Relaxed structures from a DFT study of these cases:
- an O vacancy with 2 N in place of 2 O beside it near the interface of amorphous Al2O3 on amorphous InGaZn4O7
- an O vacancy near the interface of amorphous Al2O3 on amorphous InGaZn4O7

They can include metastable forms and reference structures, such as a clean host or a free molecule. Learned potentials proposed many of the starting structures, and made any amorphous part.

A periodic cell (Al52Ga11In11N2O152Zn44, charge +4, net moment 2 μB), relaxed in r2SCAN:
272
Lattice="11 0 0 0 11 0 0 0 25.5228" pbc="T T T"
O 2.316 0.342 0.107
Al 3.754 1.37 0.11
Zn 3.721 4.438 0.072
Zn 0.671 1.341 0.229
O 5.673 3.955 0.186
O 8.666 7.763 0.207
Al 10.817 4.598 0.368
Zn 2.387 6.975 0.356
Zn 10.632 7.926 0.403
Zn 5.198 8.661 0.38
Ga 6.768 0.522 0.537
O 7.112 9.748 0.614
In 7.648 5.822 0.661
O 3.316 8.842 0.808
Zn 8.72 2.352 1.438
O 3.078 5.614 1.471
O 6.106 7.215 1.46
O 10.505 1.566 1.848
O 4.058 1.893 1.773
O 7.834 4.016 2.09
O 0.928 7.632 2.09
O 6.973 1.379 2.158
O 10.93 4.494 2.164
In 7.814 8.463 2.151
In 5.798 3.202 2.28
Zn 4.551 6.53 2.388
Zn 1.415 5.738 2.574
Zn 2.412 8.898 2.617
O 8.799 6.641 2.651
Zn 10.725 10.913 2.818
O 9.569 9.375 3.042
Ga 3.08 0.947 3.052
O 1.699 10.67 3.091
Zn 0.36 2.809 3.182
O 4.941 4.866 3.339
Zn 10.506 7.646 3.482
O 3.823 7.88 3.648
In 8.95 4.838 3.696
O 6.982 9.582 3.717
Zn 6.36 0.594 3.839
O 2.18 2.412 3.834
O 4.435 10.961 3.837
O 5.516 2.452 4.417
Zn 5.26 8.962 4.427
O 1.947 5.454 4.477
In 3.445 3.865 4.574
O 10.183 3.357 4.732
Ga 8.685 9.968 4.684
O 10.285 0.16 4.848
O 0.948 8.357 4.831
Zn 5.726 5.77 4.87
Zn 2.625 7.282 5.083
Zn 1.08 10.326 5.145
O 9.928 6.312 5.159
O 7.539 5.014 5.331
O 7.677 0.394 5.444
O 6.321 7.391 5.639
Zn 4.316 0.582 5.678
In 0.359 4.83 5.779
Zn 9.386 1.563 5.92
Ga 8.093 6.841 6.021
O 8.88 8.629 5.96
O 4.61 4.622 6.089
O 2.456 0.299 6.18
In 6.417 3.245 6.168
O 4.956 9.733 6.214
In 10.778 7.95 6.554
O 1.723 3.595 6.766
O 3.24 7.683 6.89
Zn 6.593 10.682 6.913
Zn 1.454 1.673 6.965
O 5.393 1.393 7.128
O 8.133 2.443 7.168
Zn 5.287 8.101 7.248
Zn 2.817 9.608 7.328
O 0.803 9.491 7.416
O 0.475 6.174 7.522
O 10.636 1.498 7.575
O 8.505 6.753 7.893
Zn 4.525 5.003 7.972
O 6.116 3.934 8.248
Zn 2.254 6.792 8.268
O 6.581 9.398 8.387
O 5.453 6.659 8.533
Zn 10.924 10.791 8.484
Zn 4.083 1.156 8.565
Zn 9.621 2.822 8.576
Ga 1.803 3.825 8.612
Zn 6.813 2.176 8.711
Zn 7.143 5.501 8.86
Zn 10.084 5.675 8.928
O 3.727 10.262 8.932
O 2.472 2.133 8.987
O 2.997 5.102 9.166
In 8.119 8.332 9.345
O 8.654 4.355 9.393
O 0.241 3.999 9.545
O 9.405 10.02 9.556
O 2.105 7.714 9.914
O 5.569 1.238 9.959
Zn 5.501 10.12 9.991
O 8.404 1.871 10.087
O 1.003 10.971 10.138
Zn 5.155 7.245 10.309
O 10.13 7.055 10.35
In 2.655 9.579 10.65
Ga 8.363 0.152 10.668
O 7.231 6.784 10.652
In 1.905 1.684 11.005
Ga 8.194 3.511 11.038
Ga 0.82 7.209 11.089
O 7.166 9.848 11.079
Zn 3.208 5.01 11.215
O 4.582 8.82 11.247
Zn 10.703 10.052 11.205
Ga 5.212 2.301 11.413
O 6.402 3.729 11.372
Zn 0.074 4.327 11.572
O 3.537 3.105 11.675
Zn 8.863 6.72 11.819
O 3.079 0.203 11.885
O 4.627 6.127 11.873
O 9.193 4.766 12.01
O 1.45 5.694 12.01
O 0.308 2.474 12.124
O 0.746 8.759 12.067
O 9.377 0.026 12.235
Zn 6.359 5.477 12.218
Zn 7.45 9.487 12.944
O 5.389 1.271 12.975
Zn 4.622 7.819 12.994
Ga 9.857 1.609 13.084
O 8.182 2.457 13.102
O 8.718 7.973 13.316
Al 3.81 0.442 13.44
Zn 10.733 8.537 13.747
O 2.865 7.557 13.752
Zn 3.969 3.167 13.902
Zn 8.721 4.316 13.894
Al 1.812 6.12 13.912
O 7.123 5.512 14.067
Zn 1.211 2.67 14.159
O 2.502 4.439 14.172
O 0.146 6.729 14.201
O 6.202 8.24 14.225
O 2.869 1.612 14.298
Ga 6.78 1.771 14.285
O 10.902 1.172 14.446
O 10.443 3.873 14.437
O 4.107 9.959 14.392
O 7.033 10.695 14.478
Al 7.748 7.308 14.774
O 1.135 9.612 14.826
Al 2.737 8.857 14.931
N 5.481 2.979 15.21
Al 5.682 9.714 15.286
Al 5.88 4.796 15.436
Al 0.241 10.941 15.591
O 7.925 1.589 15.809
O 4.356 5.56 15.834
O 1.821 6.193 15.886
O 9.213 7.592 15.923
Al 2.654 4.659 16.027
Al 0.125 6.814 16.003
O 9.615 10.224 15.986
Al 10.611 3.911 16.146
Al 7.968 10.841 16.067
O 1.337 3.333 16.232
O 6.863 6.626 16.316
O 3.316 8.381 16.543
O 5.423 0.165 16.562
N 7.274 5.302 16.589
O 6.823 9.154 16.691
Al 5.052 1.917 16.803
O 10.44 5.501 16.92
O 0.797 0.654 17.028
O 9.129 3.497 17.008
O 0.446 8.254 17.104
Al 9.784 8.833 17.063
Al 3.708 6.524 17.346
Al 1.696 2.035 17.416
Al 8.091 2.127 17.523
O 3.446 1.679 17.692
Al 8.864 5.224 17.73
O 3.139 4.726 17.769
O 7.799 0.22 17.89
Al 6.666 7.598 17.936
Al 2.053 8.651 17.86
O 6.327 2.601 17.994
Al 6.176 10.411 18.076
O 5.212 6.614 18.364
O 7.995 6.608 18.627
O 2.616 7.187 18.611
O 9.518 9.406 18.723
O 2.409 10.141 18.738
O 1.173 2.957 18.841
O 9.283 1.854 18.885
O 6.043 8.924 19.05
Al 3.475 0.525 19.155
Al 9.188 0.133 19.324
O 5.234 0.324 19.338
O 9.32 4.528 19.347
Al 10.419 3.117 19.375
Al 2.617 4.218 19.38
Al 5.836 3.176 19.623
O 4.028 3.128 19.995
O 6.57 4.75 20.015
Al 5.326 5.999 20.043
O 1.28 5.261 20.07
O 0.91 8.46 20.055
Al 10.172 8.516 20.108
O 10.844 0.244 20.291
Al 8.308 5.674 20.265
Al 2.194 6.96 20.324
Al 1.382 10.186 20.372
O 9.528 7.004 20.542
O 3.708 5.623 20.592
Al 5.139 8.714 20.592
O 7.92 10.933 20.588
O 2.596 0.507 20.73
Al 6.258 0.462 20.955
O 3.413 8.402 20.978
O 6.045 2.2 21.074
O 10.804 2.987 21.094
O 5.994 7.229 21.146
Al 0.793 4.398 21.511
O 9.67 9.232 21.669
O 5.441 10.047 21.657
Al 10.969 1.35 21.785
Al 4.364 2.717 21.802
O 2.401 3.762 22.091
O 8.469 5.607 22.103
O 1.96 6.646 22.131
Al 9.172 7.34 22.25
O 1.096 10.138 22.327
Al 8.539 10.519 22.259
Al 2.548 0.355 22.548
Al 3.451 5.377 22.524
O 9.414 1.139 22.582
O 4.15 1.197 22.708
O 4.876 4.146 22.783
Al 3.093 8.119 22.755
O 6.962 0.411 22.962
O 1.287 1.613 23.023
O 10.928 4.873 22.988
O 7.756 7.999 23.011
O 4.348 6.891 23.127
Al 6.109 7.269 23.082
O 10.578 7.55 23.325
O 7.704 3.411 23.414
Al 9.102 4.612 23.378
Al 10.757 9.37 23.386
Al 5.205 10.62 23.402
O 3.387 9.911 23.503
Al 8.061 1.699 23.585
Al 0.955 6.391 23.678
Al 1.844 3.266 23.836
O 9.08 9.979 23.927
Al 6.18 4.253 23.993
O 2.445 5.13 24.11
O 5.88 8.921 24.105
O 6.643 5.93 24.218
O 2.071 7.909 24.226
Al 7.823 8.914 24.587
O 3.23 2.762 24.791
Al 2.252 9.617 25.041
O 5.177 0.453 25.104
O 0.564 3.184 25.141
O 0.431 9.598 25.09
O 9.203 4.752 25.161
O 8.134 1.5 25.309
O 0.484 6.166 25.444

A periodic cell (Al52Ga11In11N2O152Zn44, charge +2), relaxed in r2SCAN:
272
Lattice="11 0 0 0 11 0 0 0 25.5228" pbc="T T T"
Zn 3.672 4.423 0.043
O 2.279 0.337 0.07
Al 3.717 1.368 0.085
Zn 0.643 1.335 0.242
O 5.628 3.931 0.163
O 8.643 7.753 0.187
Al 10.789 4.578 0.345
Zn 2.339 6.986 0.374
Zn 10.606 7.909 0.389
Zn 5.171 8.646 0.372
Ga 6.739 0.516 0.527
O 7.098 9.746 0.597
In 7.637 5.818 0.654
O 3.29 8.846 0.803
Zn 8.69 2.338 1.431
O 3.057 5.608 1.449
O 6.083 7.204 1.436
O 4.024 1.899 1.744
O 10.478 1.563 1.848
O 6.945 1.379 2.144
O 7.813 4.011 2.075
O 10.922 4.478 2.132
O 0.913 7.621 2.073
In 7.793 8.457 2.146
In 5.768 3.205 2.276
Zn 4.523 6.54 2.382
Zn 1.398 5.719 2.568
O 8.78 6.622 2.608
Zn 2.388 8.909 2.627
Zn 10.71 10.917 2.846
O 9.551 9.371 3.03
Ga 3.071 0.956 3.052
O 1.686 10.685 3.076
Zn 0.347 2.81 3.182
O 4.927 4.885 3.324
Zn 10.497 7.66 3.488
O 3.806 7.895 3.636
In 8.93 4.842 3.693
O 6.961 9.565 3.693
O 2.176 2.433 3.813
O 4.428 10.983 3.827
Zn 6.348 0.61 3.853
O 5.501 2.497 4.41
Zn 5.242 8.986 4.447
O 1.939 5.455 4.463
In 3.452 3.864 4.587
O 10.185 3.388 4.712
Ga 8.648 9.982 4.678
O 0.937 8.378 4.819
O 10.267 0.167 4.851
Zn 5.73 5.771 4.863
O 9.928 6.331 5.129
Zn 2.612 7.285 5.076
Zn 1.051 10.344 5.188
O 7.543 5.024 5.333
O 7.64 0.392 5.433
O 6.331 7.399 5.61
Zn 4.307 0.591 5.681
In 0.351 4.848 5.775
O 8.885 8.639 5.944
Zn 9.377 1.563 5.957
Ga 8.092 6.86 6.028
O 4.601 4.656 6.089
O 2.442 0.33 6.177
In 6.417 3.251 6.198
O 4.931 9.747 6.237
In 10.78 7.976 6.559
O 1.705 3.603 6.764
O 3.198 7.68 6.871
Zn 6.579 10.708 6.932
Zn 1.435 1.674 7.005
O 5.387 1.43 7.112
O 8.148 2.481 7.189
Zn 5.309 8.097 7.23
Zn 2.87 9.618 7.304
O 0.803 9.53 7.411
O 0.455 6.189 7.519
O 10.641 1.498 7.642
O 8.516 6.792 7.898
Zn 4.53 5.049 7.979
O 6.106 3.969 8.256
Zn 2.239 6.83 8.275
O 6.655 9.475 8.432
O 5.46 6.696 8.545
Zn 4.102 1.2 8.558
Zn 9.598 2.847 8.602
Ga 1.793 3.856 8.606
Zn 10.934 10.786 8.556
Zn 6.842 2.24 8.753
Zn 7.143 5.538 8.882
Zn 10.067 5.698 8.936
O 3.744 10.307 8.922
O 2.494 2.181 9.003
O 2.978 5.141 9.159
In 8.174 8.394 9.386
O 8.65 4.402 9.461
O 0.243 4.026 9.556
O 9.464 10.063 9.683
O 2.088 7.791 9.904
O 5.57 1.273 9.962
Zn 5.564 10.179 9.998
O 8.403 1.929 10.132
O 1.04 0.021 10.193
Zn 5.168 7.331 10.287
O 10.124 7.075 10.364
In 2.694 9.641 10.638
O 7.251 6.863 10.671
Ga 8.424 0.226 10.769
In 1.945 1.746 11.022
Ga 8.214 3.554 11.126
Ga 0.811 7.283 11.083
Zn 3.208 5.044 11.193
O 7.205 9.936 11.161
O 6.401 3.775 11.349
O 4.609 8.895 11.255
Ga 5.246 2.331 11.42
Zn 10.783 10.247 11.417
Zn 0.083 4.394 11.566
O 3.577 3.145 11.702
O 4.598 6.193 11.817
O 3.093 0.247 11.926
Zn 8.864 6.726 11.853
O 1.466 5.761 11.996
O 9.23 4.796 12.11
O 0.734 8.79 12.116
O 0.424 2.589 12.204
Zn 6.324 5.534 12.159
O 9.438 0.254 12.324
O 5.45 1.288 12.977
Zn 4.656 7.85 12.978
Zn 7.482 9.489 12.988
O 8.138 2.551 13.128
Ga 9.9 1.867 13.274
O 8.761 7.984 13.373
Al 3.89 0.447 13.451
O 2.909 7.55 13.76
Zn 10.738 8.478 13.78
Zn 4.05 3.221 13.902
O 7.059 5.622 13.943
Al 1.849 6.125 13.891
Zn 1.374 2.587 14.126
O 2.522 4.446 14.138
Zn 8.621 4.431 14.073
O 0.163 6.653 14.225
O 6.234 8.282 14.203
Ga 6.787 1.869 14.31
O 0.077 1.081 14.375
O 3.026 1.615 14.377
O 4.151 9.954 14.401
O 10.266 3.599 14.48
O 7.103 10.736 14.532
Al 7.727 7.261 14.789
Al 2.791 8.839 14.941
O 1.169 9.529 14.859
N 5.506 3.036 15.243
Al 5.736 9.727 15.3
Al 5.984 4.876 15.541
Al 0.322 10.899 15.579
O 7.982 1.734 15.846
O 4.373 5.545 15.841
O 1.865 6.173 15.908
Al 2.71 4.632 15.995
Al 0.154 6.752 16.023
O 9.225 7.544 15.988
O 9.671 10.219 15.964
Al 8.097 10.989 16.011
Al 10.694 3.756 16.149
O 1.436 3.276 16.16
O 6.895 6.479 16.252
N 7.599 5.032 16.413
O 5.463 0.17 16.553
O 3.327 8.361 16.557
O 6.705 9.031 16.708
Al 5.083 1.92 16.802
O 10.46 5.369 16.847
O 0.881 0.589 17.021
O 0.444 8.196 17.131
Al 9.796 8.828 17.064
O 9.726 2.954 17.324
Al 3.68 6.487 17.331
Al 1.739 2.002 17.397
Al 8.127 2.1 17.641
O 3.482 1.65 17.696
Al 8.879 5.436 17.68
O 7.842 0.162 17.826
O 3.136 4.684 17.755
Al 6.595 7.529 17.855
Al 2.057 8.62 17.86
O 6.345 2.562 18.022
Al 6.189 10.34 18.038
O 5.184 6.543 18.35
O 7.966 6.68 18.613
O 2.615 7.157 18.606
O 9.525 9.394 18.724
O 2.423 10.101 18.739
O 1.193 2.914 18.813
O 5.991 8.87 19.037
Al 3.49 0.484 19.138
O 8.964 1.84 19.25
Al 10.296 3.079 19.159
O 9.257 4.574 19.218
O 5.252 0.28 19.314
Al 2.577 4.15 19.337
Al 9.131 0.085 19.386
Al 5.85 3.154 19.635
O 4.032 3.126 19.989
O 6.561 4.74 20.032
O 1.284 5.254 20.028
Al 5.307 5.979 20.04
O 0.903 8.432 20.031
Al 10.172 8.487 20.099
Al 8.271 5.66 20.227
O 10.832 0.217 20.27
Al 2.196 6.925 20.312
Al 1.386 10.153 20.363
O 9.518 6.976 20.527
O 3.7 5.623 20.613
Al 5.116 8.692 20.58
O 7.848 10.766 20.599
O 2.599 0.481 20.709
Al 6.226 0.415 20.933
O 10.736 3.01 20.946
O 3.392 8.381 20.968
O 6.019 2.155 21.081
O 5.973 7.211 21.148
Al 0.742 4.366 21.43
Al 10.886 1.409 21.685
O 9.681 9.206 21.665
O 5.38 10.031 21.656
Al 4.332 2.696 21.788
O 2.357 3.743 22.049
O 8.444 5.587 22.077
O 1.93 6.639 22.117
Al 9.149 7.312 22.234
O 1.128 10.049 22.306
Al 8.505 10.464 22.262
Al 2.503 0.339 22.524
O 9.358 1.12 22.523
Al 3.42 5.362 22.501
O 4.099 1.188 22.713
Al 3.057 8.11 22.742
O 4.842 4.124 22.776
O 1.212 1.598 22.935
O 10.904 4.822 22.944
O 6.932 0.371 22.969
O 7.735 7.999 22.987
O 4.317 6.878 23.125
Al 6.081 7.257 23.071
Al 9.076 4.588 23.349
O 10.552 7.511 23.313
O 7.672 3.392 23.394
Al 10.753 9.335 23.357
Al 5.168 10.604 23.398
O 3.37 9.895 23.506
Al 8.025 1.676 23.558
Al 0.939 6.359 23.659
Al 1.783 3.251 23.783
O 9.074 9.958 23.917
Al 6.15 4.24 23.981
O 2.402 5.103 24.076
O 5.861 8.901 24.1
O 6.626 5.915 24.199
O 2.05 7.885 24.222
Al 7.801 8.905 24.577
O 3.162 2.748 24.762
Al 2.23 9.603 25.026
O 5.145 0.446 25.096
O 0.513 3.157 25.102
O 9.177 4.741 25.132
O 0.411 9.572 25.067
O 8.108 1.49 25.288
O 0.456 6.143 25.422

A periodic cell (Al52Ga11In11N2O152Zn44, charge +3, net moment 1 μB), relaxed in r2SCAN:
272
Lattice="11 0 0 0 11 0 0 0 25.5228" pbc="T T T"
O 2.283 0.356 0.057
Al 3.726 1.38 0.085
Zn 3.687 4.439 0.06
O 5.653 3.981 0.161
O 8.643 7.748 0.17
Zn 0.647 1.342 0.265
Al 10.786 4.585 0.361
Zn 2.321 7.019 0.414
Zn 10.599 7.921 0.414
Zn 5.176 8.662 0.37
Ga 6.742 0.518 0.524
O 7.096 9.744 0.589
In 7.622 5.81 0.657
O 3.3 8.868 0.809
Zn 8.692 2.337 1.429
O 3.061 5.621 1.447
O 6.083 7.208 1.418
O 4.035 1.915 1.74
O 10.48 1.568 1.854
O 6.948 1.381 2.137
O 7.821 4.003 2.08
O 10.925 4.484 2.147
O 0.932 7.628 2.07
In 7.799 8.452 2.139
In 5.778 3.211 2.286
Zn 4.534 6.543 2.382
Zn 1.412 5.716 2.58
O 8.78 6.617 2.585
Zn 2.413 8.917 2.646
Zn 10.726 10.913 2.835
O 9.569 9.366 3.01
Ga 3.09 0.966 3.05
O 1.703 10.695 3.062
Zn 0.364 2.806 3.188
O 4.936 4.89 3.323
Zn 10.516 7.662 3.488
O 3.83 7.9 3.637
In 8.957 4.841 3.679
O 6.98 9.561 3.687
Zn 6.363 0.605 3.841
O 2.19 2.432 3.823
O 4.444 10.982 3.813
O 5.495 2.501 4.416
O 1.967 5.463 4.461
Zn 5.266 8.983 4.457
In 3.469 3.865 4.608
O 10.21 3.386 4.723
Ga 8.673 9.984 4.66
O 10.299 0.162 4.838
O 0.973 8.383 4.809
Zn 5.749 5.785 4.853
O 9.96 6.339 5.095
Zn 2.647 7.285 5.085
Zn 1.089 10.339 5.159
O 7.566 5.035 5.312
O 7.667 0.403 5.4
O 6.354 7.409 5.612
Zn 4.334 0.603 5.665
In 0.38 4.857 5.764
Zn 9.393 1.572 5.923
O 8.919 8.645 5.926
Ga 8.121 6.864 5.993
O 4.629 4.681 6.091
O 2.471 0.318 6.167
In 6.433 3.27 6.194
O 4.949 9.758 6.24
In 10.814 7.98 6.547
O 1.784 3.594 6.702
Zn 1.424 1.684 6.884
O 3.241 7.681 6.875
Zn 6.607 10.736 6.906
O 5.415 1.44 7.096
O 8.166 2.482 7.161
Zn 5.346 8.108 7.244
Zn 2.916 9.624 7.31
O 0.853 9.501 7.438
O 0.501 6.189 7.495
O 10.675 1.496 7.606
O 8.571 6.797 7.849
Zn 4.574 5.096 7.975
O 6.13 3.987 8.253
Zn 2.27 6.848 8.278
O 6.698 9.506 8.4
Zn 4.147 1.204 8.538
Ga 1.871 3.843 8.541
Zn 10.988 10.801 8.533
Zn 9.615 2.856 8.554
O 5.485 6.723 8.582
Zn 6.883 2.27 8.752
Zn 7.175 5.561 8.883
Zn 10.079 5.705 8.903
O 3.8 10.312 8.949
O 2.574 2.204 9.023
O 3.013 5.138 9.164
In 8.253 8.431 9.275
O 0.277 3.997 9.417
O 8.667 4.405 9.425
O 9.507 10.091 9.679
O 2.188 7.758 9.94
O 5.589 1.317 9.962
Zn 5.605 10.186 9.973
O 8.451 1.949 10.097
O 1.119 10.992 10.171
O 10.192 7.111 10.305
Zn 5.329 7.332 10.373
O 7.335 6.977 10.576
In 2.752 9.637 10.664
Ga 8.477 0.267 10.782
In 1.996 1.731 10.983
Ga 8.273 3.555 11.139
Ga 0.858 7.269 11.063
Zn 3.295 5.095 11.163
O 7.184 10.064 11.16
O 4.635 8.883 11.303
Ga 5.314 2.36 11.421
O 6.456 3.817 11.39
Zn 0.21 4.342 11.354
Zn 10.83 10.194 11.357
O 3.647 3.182 11.786
Zn 8.861 6.822 11.779
O 9.418 4.844 11.898
O 4.734 6.136 11.911
O 3.076 0.283 12.024
O 1.502 5.729 11.99
O 0.797 8.767 12.117
O 0.537 2.606 12.18
O 9.557 0.261 12.293
Zn 6.401 5.446 12.434
Zn 7.456 9.504 12.94
O 5.491 1.361 13.024
O 8.219 2.514 12.976
Zn 4.565 7.808 12.998
Ga 9.986 1.88 13.223
O 8.777 8.11 13.314
Al 3.99 0.418 13.472
Zn 10.676 8.504 13.71
Zn 4.122 3.4 13.786
Zn 9.419 5.045 13.825
O 2.807 7.432 13.805
O 7.609 5.717 13.852
Al 1.701 6.037 13.883
Zn 1.448 2.602 14.146
O 10.921 6.534 14.117
O 2.469 4.372 14.194
O 6.197 8.213 14.156
O 0.235 1.08 14.311
Ga 6.88 2.147 14.256
O 4.099 9.848 14.349
O 10.354 3.521 14.414
O 7.052 10.672 14.506
O 3.307 1.53 14.696
Al 7.671 7.261 14.8
Al 2.71 8.762 14.938
O 1.084 9.45 14.869
N 5.478 3.155 15.227
Al 5.717 9.649 15.232
Al 0.304 10.888 15.539
O 8.045 1.8 15.752
O 1.517 6.042 15.846
Al 8.059 0.041 15.883
O 4.18 5.602 15.91
O 9.148 7.652 15.936
O 9.637 10.285 15.925
Al 5.78 4.897 16.029
Al 10.867 6.743 15.982
Al 4.399 1.622 16.145
Al 10.631 3.703 16.103
Al 2.562 4.652 16.067
O 1.371 3.246 16.224
O 6.833 6.369 16.213
O 5.265 0.093 16.435
O 9.957 5.295 16.566
O 3.166 8.273 16.571
O 6.633 9.01 16.677
O 0.811 0.524 17.028
Al 9.732 8.908 17.045
O 0.314 8.129 17.157
O 9.858 2.829 17.352
N 6.945 4.169 17.396
Al 3.601 6.526 17.413
Al 1.581 1.97 17.472
O 3.342 1.622 17.623
Al 8.286 1.99 17.597
O 7.717 0.223 17.68
Al 8.555 5.292 17.673
O 3.012 4.735 17.805
Al 6.514 7.514 17.764
Al 1.924 8.608 17.906
Al 6.097 10.372 17.938
O 6.729 2.956 18.082
O 5.137 6.509 18.348
O 7.847 6.632 18.589
O 2.547 7.171 18.658
O 9.487 9.457 18.718
O 2.419 10.099 18.737
O 1.173 2.901 18.906
O 5.851 8.906 18.965
Al 3.482 0.508 19.106
O 5.274 0.407 19.229
Al 10.291 3.076 19.213
O 9.211 4.551 19.192
O 8.997 1.781 19.251
Al 2.557 4.168 19.403
Al 9.206 0.077 19.511
Al 5.858 3.217 19.734
O 4.048 3.137 19.973
O 0.874 8.457 19.992
O 6.538 4.797 20.12
O 1.236 5.26 20.069
Al 5.28 6.029 20.07
Al 10.147 8.507 20.071
Al 8.271 5.667 20.241
O 10.876 0.234 20.311
Al 2.154 6.93 20.354
Al 1.422 10.147 20.392
O 9.457 7.014 20.48
O 3.671 5.625 20.613
Al 5.055 8.737 20.553
O 7.837 10.759 20.601
O 2.63 0.488 20.707
Al 6.219 0.43 20.883
O 10.686 3.022 20.999
O 3.339 8.407 20.979
O 6.024 2.163 21.104
O 5.934 7.282 21.134
Al 0.727 4.358 21.471
O 9.682 9.226 21.642
O 5.334 10.088 21.608
Al 10.884 1.416 21.732
Al 4.28 2.711 21.814
O 2.37 3.726 22.038
O 8.484 5.601 22.073
O 1.919 6.648 22.137
Al 9.149 7.336 22.218
O 1.145 10.042 22.31
Al 8.474 10.44 22.284
Al 2.511 0.343 22.536
O 9.341 1.105 22.52
Al 3.416 5.379 22.522
O 4.091 1.206 22.732
O 4.838 4.142 22.767
Al 3.047 8.128 22.764
O 1.218 1.603 22.95
O 7.73 8.043 22.948
O 6.926 0.359 22.976
O 10.91 4.822 22.978
O 4.311 6.892 23.117
Al 6.072 7.293 23.062
O 10.556 7.521 23.288
O 7.67 3.402 23.38
Al 9.075 4.598 23.366
Al 10.761 9.341 23.369
Al 5.17 10.623 23.39
O 3.375 9.903 23.51
Al 8.012 1.681 23.554
Al 0.935 6.368 23.682
Al 1.791 3.263 23.813
O 9.085 9.951 23.921
Al 6.154 4.266 23.97
O 2.397 5.101 24.072
O 5.855 8.915 24.081
O 6.644 5.939 24.158
O 2.049 7.891 24.24
Al 7.804 8.905 24.578
O 3.188 2.768 24.763
Al 2.234 9.617 25.041
O 5.149 0.453 25.092
O 0.525 3.166 25.124
O 9.171 4.736 25.144
O 0.415 9.579 25.075
O 8.108 1.495 25.281
O 0.445 6.153 25.431
